Relaxed structures from a DFT study of the (21-31) twin boundary in hcp Ru

They can include metastable forms and reference structures, such as a clean host or a free molecule. Learned potentials proposed many of the starting structures, and made any amorphous part.

One form of the boundary (Ru56), relaxed in r2SCAN:
{"group": "P2_1", "cell": {"a": 5.048, "b": 24.867, "c": 6.333, "beta": 103.02}, "sites": [["Ru", "2a", 0.0147, 0.6423, 0.9419], ["Ru", "2a", 0.0289, 0.0314, 0.4747], ["Ru", "2a", 0.0407, 0.8609, 0.7929], ["Ru", "2a", 0.0555, 0.3568, 0.8202], ["Ru", "2a", 0.1006, 0.4665, 0.2302], ["Ru", "2a", 0.1102, 0.2095, 0.764], ["Ru", "2a", 0.12, 0.6336, 0.5539], ["Ru", "2a", 0.1313, 0.0379, 0.0821], ["Ru", "2a", 0.1801, 0.9278, 0.5016], ["Ru", "2a", 0.1913, 0.7506, 0.9834], ["Ru", "2a", 0.1952, 0.2966, 0.5269], ["Ru", "2a", 0.1998, 0.4614, 0.8424], ["Ru", "2a", 0.2148, 0.2056, 0.3732], ["Ru", "2a", 0.2536, 0.5726, 0.259], ["Ru", "2a", 0.2597, 0.1022, 0.7882], ["Ru", "2a", 0.2629, 0.7368, 0.5852], ["Ru", "2a", 0.2848, 0.9325, 0.1098], ["Ru", "2a", 0.3043, 0.2824, 0.117], ["Ru", "2a", 0.3285, 0.4002, 0.5466], ["Ru", "2a", 0.3325, 0.8276, 0.521], ["Ru", "2a", 0.3552, 0.5669, 0.8706], ["Ru", "2a", 0.3657, 0.1062, 0.3985], ["Ru", "2a", 0.3952, 0.6768, 0.2855], ["Ru", "2a", 0.4122, 0.9968, 0.8161], ["Ru", "2a", 0.4377, 0.8299, 0.1431], ["Ru", "2a", 0.4447, 0.3902, 0.1608], ["Ru", "2a", 0.484, 0.5026, 0.5761], ["Ru", "2a", 0.4961, 0.1726, 0.1005]]}

One form of the boundary (Ru56), relaxed in r2SCAN:
{"group": "P2_1/m", "cell": {"a": 5.048, "b": 24.948, "c": 6.333, "beta": 103.02}, "sites": [["Ru", "2e", 0.1446, 0.25, 0.0954], ["Ru", "2e", 0.2279, 0.25, 0.7015], ["Ru", "4f", 0.0229, 0.6427, 0.9385], ["Ru", "4f", 0.0637, 0.5317, 0.3528], ["Ru", "4f", 0.0907, 0.1361, 0.6728], ["Ru", "4f", 0.1449, 0.7027, 0.6405], ["Ru", "4f", 0.1671, 0.5376, 0.9634], ["Ru", "4f", 0.2158, 0.073, 0.3805], ["Ru", "4f", 0.2507, 0.7043, 0.2514], ["Ru", "4f", 0.3004, 0.6006, 0.6694], ["Ru", "4f", 0.3191, 0.0675, 0.9917], ["Ru", "4f", 0.3647, 0.178, 0.4066], ["Ru", "4f", 0.4035, 0.6053, 0.2774], ["Ru", "4f", 0.4497, 0.0028, 0.6959], ["Ru", "4f", 0.4658, 0.1716, 0.0187]]}

One form of the boundary (Ru56), relaxed in r2SCAN:
{"group": "P2_1", "cell": {"a": 5.048, "b": 24.867, "c": 6.333, "beta": 103.02}, "sites": [["Ru", "2a", 0.004, 0.6387, 0.8994], ["Ru", "2a", 0.0159, 0.9687, 0.424], ["Ru", "2a", 0.0552, 0.8563, 0.8393], ["Ru", "2a", 0.0624, 0.2961, 0.8569], ["Ru", "2a", 0.0879, 0.4629, 0.1838], ["Ru", "2a", 0.1047, 0.1429, 0.7145], ["Ru", "2a", 0.1345, 0.5723, 0.6015], ["Ru", "2a", 0.1446, 0.033, 0.1295], ["Ru", "2a", 0.1676, 0.2937, 0.4789], ["Ru", "2a", 0.1714, 0.8663, 0.4535], ["Ru", "2a", 0.1957, 0.7485, 0.883], ["Ru", "2a", 0.2153, 0.3986, 0.8902], ["Ru", "2a", 0.237, 0.2029, 0.4149], ["Ru", "2a", 0.2405, 0.5684, 0.2117], ["Ru", "2a", 0.2463, 0.0387, 0.7411], ["Ru", "2a", 0.2853, 0.6717, 0.6268], ["Ru", "2a", 0.3001, 0.9275, 0.1576], ["Ru", "2a", 0.3047, 0.7627, 0.4731], ["Ru", "2a", 0.3087, 0.2167, 0.0167], ["Ru", "2a", 0.32, 0.3939, 0.4984], ["Ru", "2a", 0.3688, 0.504, 0.9178], ["Ru", "2a", 0.3799, 0.0998, 0.4462], ["Ru", "2a", 0.3899, 0.6756, 0.2359], ["Ru", "2a", 0.3993, 0.9326, 0.7699], ["Ru", "2a", 0.4444, 0.8229, 0.1798], ["Ru", "2a", 0.4594, 0.327, 0.2071], ["Ru", "2a", 0.4712, 0.4975, 0.5252], ["Ru", "2a", 0.4852, 0.1084, 0.0581]]}

One form of the boundary (Ru114), relaxed in r2SCAN:
114
Lattice="6.474 -6.1701 0 3.6215 6.1701 0 0 0 25.3501" pbc="T T T"
Ru 4.491 -4.125 0.455
Ru 3.416 -1.702 0.538
Ru 3.056 2.034 0.451
Ru 8.468 -1.72 0.588
Ru 5.969 -2.016 1.342
Ru 4.543 4.195 1.279
Ru 6.246 -5.773 1.481
Ru 4.858 0.367 1.477
Ru 2.245 0.074 2.081
Ru 7.358 0.112 2.235
Ru 7.739 -3.638 2.402
Ru 6.361 2.532 2.359
Ru 4.158 -1.609 3.03
Ru 3.912 2.341 3.011
Ru 5.255 -3.982 3.064
Ru 2.734 4.65 3.108
Ru 6.64 -1.835 4.265
Ru 3.172 0.313 4.265
Ru 0.603 0.613 4.265
Ru 5.722 0.7 4.265
Ru 5.164 4.329 4.265
Ru 2.734 4.65 5.421
Ru 5.255 -3.982 5.466
Ru 4.158 -1.609 5.499
Ru 3.912 2.341 5.518
Ru 7.739 -3.638 6.128
Ru 6.361 2.532 6.17
Ru 7.358 0.112 6.294
Ru 2.245 0.074 6.449
Ru 6.246 -5.773 7.049
Ru 4.858 0.367 7.053
Ru 5.969 -2.016 7.187
Ru 4.543 4.195 7.251
Ru 8.468 -1.72 7.942
Ru 3.416 -1.702 7.991
Ru 4.491 -4.125 8.075
Ru 3.056 2.034 8.079
Ru 7.024 -3.823 8.762
Ru 5.59 2.344 8.775
Ru 6.667 -0.053 8.895
Ru 1.618 -0.049 9
Ru 9.195 0.231 9.648
Ru 4.152 0.235 9.665
Ru 5.237 -2.183 9.805
Ru 3.802 3.993 9.811
Ru 7.751 -1.878 10.522
Ru 2.709 -1.882 10.555
Ru 2.345 1.878 10.683
Ru 7.387 1.882 10.65
Ru 6.293 -3.993 11.394
Ru 4.858 2.183 11.4
Ru 5.943 -0.235 11.54
Ru 0.901 -0.231 11.557
Ru 8.477 0.049 12.205
Ru 3.428 0.053 12.31
Ru 4.505 -2.344 12.43
Ru 3.071 3.823 12.442
Ru 7.039 -2.034 13.126
Ru 5.604 4.125 13.13
Ru 6.68 1.702 13.213
Ru 1.628 1.72 13.263
Ru 5.553 -4.195 13.954
Ru 4.126 2.016 14.017
Ru 5.238 -0.367 14.152
Ru 3.849 5.773 14.156
Ru 7.85 -0.074 14.756
Ru 2.738 -0.112 14.91
Ru 3.735 -2.532 15.034
Ru 2.357 3.638 15.077
Ru 6.184 -2.341 15.686
Ru 5.938 1.609 15.706
Ru 4.841 3.982 15.739
Ru 7.362 -4.65 15.784
Ru 4.931 -4.329 16.94
Ru 4.373 -0.7 16.94
Ru 9.493 -0.613 16.94
Ru 6.923 -0.313 16.94
Ru 3.455 1.835 16.94
Ru 7.362 -4.65 18.096
Ru 4.841 3.982 18.141
Ru 6.184 -2.341 18.193
Ru 5.938 1.609 18.174
Ru 3.735 -2.532 18.845
Ru 2.357 3.638 18.803
Ru 2.738 -0.112 18.969
Ru 7.85 -0.074 19.124
Ru 5.238 -0.367 19.728
Ru 3.849 5.773 19.724
Ru 5.553 -4.195 19.926
Ru 4.126 2.016 19.863
Ru 1.628 1.72 20.617
Ru 6.68 1.702 20.666
Ru 7.039 -2.034 20.754
Ru 5.604 4.125 20.75
Ru 4.505 -2.344 21.45
Ru 3.071 3.823 21.438
Ru 3.428 0.053 21.57
Ru 8.477 0.049 21.675
Ru 0.901 -0.231 22.323
Ru 5.943 -0.235 22.34
Ru 6.293 -3.993 22.486
Ru 4.858 2.183 22.48
Ru 2.345 1.878 23.197
Ru 7.387 1.882 23.23
Ru 2.709 -1.882 23.325
Ru 7.751 -1.878 23.358
Ru 5.237 -2.183 24.075
Ru 3.802 3.993 24.069
Ru 4.152 0.235 24.215
Ru 9.195 0.231 24.232
Ru 1.618 -0.049 24.88
Ru 6.667 -0.053 24.985
Ru 7.024 -3.823 25.117
Ru 5.59 2.344 25.105

One form of the boundary (Ru58), relaxed in r2SCAN:
{"group": "P2_1/m", "cell": {"a": 5.048, "b": 25.704, "c": 6.333, "beta": 103.02}, "sites": [["Ru", "2e", 0.1401, 0.75, 0.5451], ["Ru", "2e", 0.2794, 0.25, 0.7982], ["Ru", "2e", 0.3391, 0.25, 0.3805], ["Ru", "4f", 0.0504, 0.0023, 0.8053], ["Ru", "4f", 0.0508, 0.164, 0.4847], ["Ru", "4f", 0.1004, 0.6028, 0.2233], ["Ru", "4f", 0.1233, 0.1735, 0.0859], ["Ru", "4f", 0.1821, 0.0634, 0.509], ["Ru", "4f", 0.1999, 0.5987, 0.8306], ["Ru", "4f", 0.2546, 0.7008, 0.2407], ["Ru", "4f", 0.2848, 0.0717, 0.1203], ["Ru", "4f", 0.3322, 0.5369, 0.5381], ["Ru", "4f", 0.3828, 0.7003, 0.8697], ["Ru", "4f", 0.4082, 0.1311, 0.8216], ["Ru", "4f", 0.4368, 0.531, 0.1461], ["Ru", "4f", 0.4769, 0.6375, 0.5605]]}

The boundary's supercell (Ru168), relaxed in r2SCAN:
168
Lattice="8.6692 6.1701 0 -6.474 6.1701 0 0 0 24.8674" pbc="T T T"
Ru -0.526 2.921 0.063
Ru -1.952 9.091 0.064
Ru 3.095 9.091 0.063
Ru 2.003 2.609 0.777
Ru 0.576 8.779 0.777
Ru 5.623 8.779 0.777
Ru -4.123 5.028 0.925
Ru 0.924 5.028 0.925
Ru 5.972 5.028 0.925
Ru -1.599 4.742 1.676
Ru 3.449 4.742 1.675
Ru 2.022 10.912 1.675
Ru -2.655 7.135 1.804
Ru 2.393 7.134 1.804
Ru 7.441 7.134 1.803
Ru -5.191 6.843 2.518
Ru -0.143 6.842 2.518
Ru 4.905 6.842 2.519
Ru 0.196 3.089 2.642
Ru -1.229 9.258 2.642
Ru 3.818 9.258 2.642
Ru -2.303 2.79 3.324
Ru 2.745 2.791 3.324
Ru 1.318 8.961 3.324
Ru -3.439 5.171 3.574
Ru 1.609 5.171 3.573
Ru 6.657 5.171 3.573
Ru -0.926 4.887 4.303
Ru 4.122 4.886 4.302
Ru 2.696 11.056 4.302
Ru -0.533 1.105 4.402
Ru -1.959 7.276 4.402
Ru 3.089 7.276 4.402
Ru 0.94 3.21 5.135
Ru -4.464 7.047 5.066
Ru 0.584 7.047 5.065
Ru 5.631 7.047 5.066
Ru -0.487 9.38 5.136
Ru 4.561 9.38 5.135
Ru -1.658 2.914 5.901
Ru 3.39 2.914 5.901
Ru 1.964 9.084 5.901
Ru -2.788 5.443 6.247
Ru 2.258 5.443 6.247
Ru 7.307 5.444 6.246
Ru -5.489 6.085 7.043
Ru -0.442 6.086 7.043
Ru 4.606 6.085 7.043
Ru 0.477 3.629 7.386
Ru -0.948 9.798 7.387
Ru 4.099 9.799 7.386
Ru -0.902 1.464 8.068
Ru -2.329 7.635 8.068
Ru 2.719 7.634 8.067
Ru -1.988 3.877 8.162
Ru 3.06 3.877 8.162
Ru 1.633 10.047 8.162
Ru 1.581 1.772 8.881
Ru 0.155 7.942 8.881
Ru 5.203 7.942 8.881
Ru -3.795 5.56 8.99
Ru 1.252 5.56 8.991
Ru 6.3 5.56 8.99
Ru -1.281 5.82 9.74
Ru 3.767 5.82 9.74
Ru 2.34 11.99 9.739
Ru -0.191 3.425 9.953
Ru -1.618 9.595 9.953
Ru 3.43 9.595 9.953
Ru -2.71 3.719 10.636
Ru 2.338 3.718 10.636
Ru 0.912 9.889 10.636
Ru -3.046 7.485 10.734
Ru 2.002 7.485 10.734
Ru 7.05 7.485 10.735
Ru 0.907 1.605 11.468
Ru -0.52 7.775 11.468
Ru 4.529 7.775 11.468
Ru -4.502 5.377 11.613
Ru 0.545 5.377 11.612
Ru 5.593 5.377 11.613
Ru -1.977 5.672 12.333
Ru 3.071 5.672 12.333
Ru 1.644 11.842 12.333
Ru -0.9 3.25 12.497
Ru 4.148 3.249 12.497
Ru 2.721 9.419 12.497
Ru -3.428 3.561 13.211
Ru 1.619 3.561 13.21
Ru 0.193 9.731 13.211
Ru -3.777 7.312 13.358
Ru 1.271 7.312 13.359
Ru 6.319 7.312 13.359
Ru 0.173 1.428 14.109
Ru -1.253 7.598 14.109
Ru 3.795 7.598 14.109
Ru -5.245 5.206 14.237
Ru -0.198 5.206 14.237
Ru 4.85 5.205 14.237
Ru -2.71 5.498 14.952
Ru 2.338 5.498 14.952
Ru 7.386 5.498 14.952
Ru -1.623 3.082 15.076
Ru 3.425 3.082 15.076
Ru 1.999 9.251 15.076
Ru 0.877 3.379 15.758
Ru -0.549 9.55 15.757
Ru 4.498 9.55 15.758
Ru -4.462 7.169 16.007
Ru 0.586 7.17 16.007
Ru 5.634 7.169 16.007
Ru -0.501 1.284 16.735
Ru -1.927 7.454 16.736
Ru 3.121 7.453 16.736
Ru -0.894 5.065 16.836
Ru 4.154 5.064 16.835
Ru 2.728 11.235 16.836
Ru -3.436 5.293 17.5
Ru 1.612 5.293 17.499
Ru 6.66 5.293 17.5
Ru -2.366 2.96 17.569
Ru 2.682 2.96 17.569
Ru 1.255 9.13 17.569
Ru 0.231 3.256 18.335
Ru -1.194 9.426 18.335
Ru 3.853 9.426 18.334
Ru -5.112 6.896 18.68
Ru -0.063 6.897 18.681
Ru 4.983 6.897 18.68
Ru -2.411 6.255 19.476
Ru 2.637 6.254 19.477
Ru 7.684 6.255 19.477
Ru -1.904 2.541 19.82
Ru 3.143 2.542 19.821
Ru 1.718 8.711 19.82
Ru -0.523 4.706 20.501
Ru 4.524 4.705 20.502
Ru 3.097 10.876 20.501
Ru 0.562 2.293 20.595
Ru -0.864 8.463 20.595
Ru 4.184 8.464 20.596
Ru -3.007 4.398 21.315
Ru 2.04 4.398 21.315
Ru 0.614 10.568 21.314
Ru -4.104 6.78 21.424
Ru 0.943 6.78 21.424
Ru 5.991 6.78 21.424
Ru -0.145 0.351 22.173
Ru -1.572 6.521 22.173
Ru 3.476 6.521 22.173
Ru -1.234 2.745 22.387
Ru 3.813 2.745 22.387
Ru 2.386 8.915 22.387
Ru 1.283 2.452 23.069
Ru -0.143 8.622 23.069
Ru 4.905 8.622 23.069
Ru -4.855 4.855 23.168
Ru 0.193 4.855 23.168
Ru 5.241 4.855 23.168
Ru -2.333 4.565 23.901
Ru 2.715 4.565 23.902
Ru 1.288 10.735 23.902
Ru -3.398 6.963 24.046
Ru 1.65 6.963 24.046
Ru 6.698 6.963 24.046
Ru 0.551 0.498 24.767
Ru -0.875 6.668 24.767
Ru 4.172 6.668 24.767

The cleaved cell (Ru56, net moment 3.2 μB), relaxed in r2SCAN:
56
Lattice="5.0477 0 0 -1.4262 6.1701 0 0 0 37.8674" pbc="T T F"
Ru -0.565 5.978 7.155
Ru 0.572 3.573 7.281
Ru 3.118 3.939 7.915
Ru 4.151 1.531 8.079
Ru 1.641 1.751 8.768
Ru 1.261 5.565 8.857
Ru -1.264 5.818 9.601
Ru -0.165 3.412 9.74
Ru 2.346 3.724 10.472
Ru 3.431 1.315 10.635
Ru 0.907 1.615 11.358
Ru 0.555 5.386 11.481
Ru 3.079 5.671 12.216
Ru 4.157 3.261 12.362
Ru 1.627 3.568 13.059
Ru 2.708 1.145 13.228
Ru 0.184 1.43 13.973
Ru -0.185 5.207 14.1
Ru 2.35 5.506 14.824
Ru 3.43 3.085 14.937
Ru 0.883 3.383 15.627
Ru 2.018 1.004 15.878
Ru 4.553 1.286 16.609
Ru -0.885 5.071 16.703
Ru 2.691 2.965 17.426
Ru 1.621 5.297 17.365
Ru 0.242 3.263 18.204
Ru 1.367 0.73 18.55
Ru 4.058 0.101 19.347
Ru 3.123 2.556 19.685
Ru -0.541 4.71 20.367
Ru 0.541 2.297 20.464
Ru 2.023 4.408 21.174
Ru 2.35 0.615 21.28
Ru 4.878 0.357 22.033
Ru 3.795 2.749 22.246
Ru 1.265 2.456 22.93
Ru 0.179 4.864 23.022
Ru 2.7 4.566 23.765
Ru 3.061 0.799 23.912
Ru 0.536 0.502 24.633
Ru -0.54 2.924 24.802
Ru 1.988 2.623 25.513
Ru 0.908 5.031 25.642
Ru 3.433 4.741 26.385
Ru 3.789 0.974 26.514
Ru 1.266 0.674 27.233
Ru 0.176 3.083 27.398
Ru 2.712 2.77 28.128
Ru 1.617 5.176 28.265
Ru -0.905 4.923 29.008
Ru 4.52 1.111 29.099
Ru 1.985 0.886 29.791
Ru 0.949 3.294 29.951
Ru 3.446 2.932 30.588
Ru 2.319 5.337 30.713

The cleaved cell (Ru56, net moment 2.5 μB), relaxed in r2SCAN:
56
Lattice="5.0477 0 0 -1.4262 6.1701 0 0 0 37.8674" pbc="T T F"
Ru 1.997 5.659 6.91
Ru -0.52 6.011 7.508
Ru 0.564 3.619 7.697
Ru 3.098 3.886 8.318
Ru 4.158 1.475 8.439
Ru 1.623 1.757 9.174
Ru 1.265 5.538 9.333
Ru -1.256 5.816 10.028
Ru -0.156 3.427 10.199
Ru 2.369 3.713 10.912
Ru 3.44 1.314 11.058
Ru 0.919 1.61 11.766
Ru 0.558 5.374 11.938
Ru 3.082 5.668 12.642
Ru 4.171 3.254 12.79
Ru 1.645 3.558 13.499
Ru 2.715 1.139 13.654
Ru 0.191 1.425 14.402
Ru -0.179 5.201 14.535
Ru 2.356 5.497 15.254
Ru 3.443 3.079 15.373
Ru 0.894 3.377 16.058
Ru 2.028 0.996 16.307
Ru 4.564 1.28 17.04
Ru -0.877 5.062 17.134
Ru 1.629 5.291 17.797
Ru 2.7 2.958 17.859
Ru 0.251 3.255 18.635
Ru 1.373 0.723 18.984
Ru 4.063 0.101 19.78
Ru 3.128 2.553 20.115
Ru -0.532 4.71 20.795
Ru 0.547 2.294 20.895
Ru 2.031 4.405 21.607
Ru 2.356 0.614 21.717
Ru 4.885 0.352 22.461
Ru 3.799 2.744 22.678
Ru 1.271 2.453 23.361
Ru 0.185 4.857 23.458
Ru 2.707 4.563 24.199
Ru 3.069 0.798 24.343
Ru 0.547 0.502 25.061
Ru -0.537 2.924 25.227
Ru 1.989 2.621 25.939
Ru 0.918 5.031 26.099
Ru 3.441 4.737 26.815
Ru 3.802 0.962 26.954
Ru 1.275 0.679 27.666
Ru 0.172 3.066 27.838
Ru 2.693 2.785 28.53
Ru 1.625 5.175 28.691
Ru -0.887 4.893 29.43
Ru 4.524 1.13 29.542
Ru 1.992 0.866 30.171
Ru 0.912 3.258 30.359
Ru 3.431 2.905 30.957
